Relaxed structures from a DFT study of these cases:
- interstitial O in Ti2AlC (P63/mmc)
- a neutral Al vacancy in Ti2AlC (P63/mmc)
- O trapped at a vacancy of Al in Ti2AlC (P63/mmc)
- a neutral C vacancy in Ti2AlC (P63/mmc)
- O trapped at a vacancy of C in Ti2AlC (P63/mmc)
- a neutral Ti vacancy in Ti2AlC (P63/mmc); reconstructed, with one Al atom moved from its own site to a site of Ti
- O trapped at a vacancy of Ti in Ti2AlC (P63/mmc)
- O migration by the interstitial mechanism in Ti2AlC (P63/mmc)

They can include metastable forms, forms that only their symmetry keeps from distorting, and reference structures, such as a clean host or a free molecule. Many lattices were held, and may come from another functional. Learned potentials proposed many of the starting structures, and made any amorphous part.

A supercell (32 Al, 32 C, 1 O and 63 Ti atoms), relaxed in r2SCAN:
128
Lattice="6.1131 -10.5883 0 -6.1131 -10.5883 0 0 0 -13.7095" pbc="T T T"
C -0.001 -21.139 -13.684
C -1.527 -18.529 -13.691
C 1.525 -18.529 -13.691
C -0.001 -15.883 -13.689
C -3.068 -10.593 -13.707
C 3.067 -10.593 -13.707
C -1.531 -7.942 -13.707
C 1.53 -7.942 -13.707
Ti -3.05 -14.113 -12.561
Ti -0.001 -14.114 -12.552
Ti 3.049 -14.113 -12.561
Ti -4.593 -11.483 -12.563
Ti -1.533 -11.471 -12.563
Ti 1.532 -11.471 -12.563
Ti 4.592 -11.483 -12.564
Ti -3.053 -8.825 -12.551
Ti -0.001 -8.82 -12.561
Ti 3.052 -8.825 -12.551
Ti -1.519 -6.177 -12.568
Ti 1.518 -6.177 -12.568
Ti -0.001 -3.518 -12.599
Ti -0.001 -19.393 -12.535
Ti -1.532 -16.757 -12.548
Ti 1.531 -16.757 -12.548
Al -0.001 -17.636 -10.275
Al -1.536 -14.998 -10.28
Al 1.535 -14.999 -10.281
Al -3.068 -12.358 -10.284
Al 0 -12.355 -10.285
Al 3.067 -12.358 -10.284
Al -4.589 -9.717 -10.281
Al -1.529 -9.706 -10.283
Al 1.528 -9.706 -10.283
Al 4.588 -9.717 -10.281
Al -3.05 -7.051 -10.281
Al 3.049 -7.051 -10.281
Al -0.001 -7.049 -10.282
Al -1.524 -4.407 -10.297
Al 1.523 -4.408 -10.297
Al -0.001 -1.774 -10.297
Ti -0.001 -19.413 -8.007
Ti -1.527 -16.768 -8.006
Ti 1.526 -16.768 -8.006
Ti -3.066 -14.128 -8.002
Ti -0.001 -14.124 -8.013
Ti 3.065 -14.128 -8.003
Ti -4.595 -11.476 -8.002
Ti -1.527 -11.472 -8.013
Ti 1.526 -11.472 -8.013
Ti 4.594 -11.476 -8.002
Ti -3.06 -8.827 -8.007
Ti -0.001 -8.83 -8.01
Ti 3.058 -8.827 -8.006
Ti -1.53 -6.166 -7.998
Ti 1.529 -6.166 -7.997
Ti 0 -3.536 -8.046
C -0.001 -15.888 -6.861
C -1.53 -13.244 -6.867
C 1.529 -13.244 -6.867
C -3.064 -10.591 -6.862
C 0 -10.591 -6.86
C 3.063 -10.591 -6.862
C -4.586 -7.946 -6.857
C -1.533 -7.941 -6.861
C 1.532 -7.941 -6.861
C 4.585 -7.946 -6.856
C -0.001 -5.295 -6.852
C -1.526 -2.651 -6.863
C 1.525 -2.651 -6.862
C -0.001 -0.008 -6.851
C -3.05 -5.293 -6.847
C 3.049 -5.293 -6.846
Ti -0.001 -17.652 -5.704
Ti -1.532 -15.005 -5.711
Ti 1.531 -15.005 -5.711
Ti 0 -12.358 -5.713
Ti -3.032 -12.344 -5.711
Ti 3.032 -12.344 -5.711
Ti -4.593 -9.715 -5.698
Ti -1.531 -9.71 -5.704
Ti 1.53 -9.71 -5.704
Ti 4.592 -9.715 -5.698
Ti -3.056 -7.056 -5.706
Ti -0.001 -7.09 -5.71
Ti 3.055 -7.056 -5.706
Ti -0.001 -1.863 -5.658
Ti -1.446 -4.365 -5.638
Ti 1.444 -4.364 -5.637
O -0.002 -3.51 -4.595
Al -0.001 -19.39 -3.418
Al -1.512 -16.775 -3.421
Al 1.511 -16.775 -3.421
Al -2.918 -14.108 -3.421
Al -0.001 -14.134 -3.43
Al 2.917 -14.108 -3.421
Al -1.484 -11.458 -3.431
Al 1.483 -11.458 -3.431
Al -4.445 -11.367 -3.424
Al 4.444 -11.367 -3.423
Al -0.001 -8.859 -3.427
Al -3.054 -8.804 -3.424
Al 3.052 -8.804 -3.424
Al -1.569 -6.298 -3.419
Al 1.567 -6.297 -3.418
Ti -3.074 -12.354 -1.165
Ti -0.001 -12.354 -1.152
Ti 3.073 -12.354 -1.165
Ti -0.001 -7.059 -1.164
Ti -1.573 -4.437 -1.158
Ti 1.572 -4.437 -1.158
Ti -0.001 -17.639 -1.136
Ti -1.512 -15.003 -1.14
Ti 1.51 -15.003 -1.14
Ti -4.588 -9.694 -1.141
Ti -1.531 -9.704 -1.149
Ti 1.53 -9.704 -1.149
Ti 4.587 -9.694 -1.141
Ti -3.068 -7.068 -1.141
Ti 3.067 -7.068 -1.141
Al -0.001 -1.66 -1.104
C 3.057 -15.878 -0.003
C -1.534 -13.232 -0.001
C 1.532 -13.232 -0.001
C -0.001 -10.589 -0.001
C -0.001 -5.274 -0.045
C 3.054 -5.29 -0.003
C -1.523 -2.661 -0.036
C 1.521 -2.661 -0.035
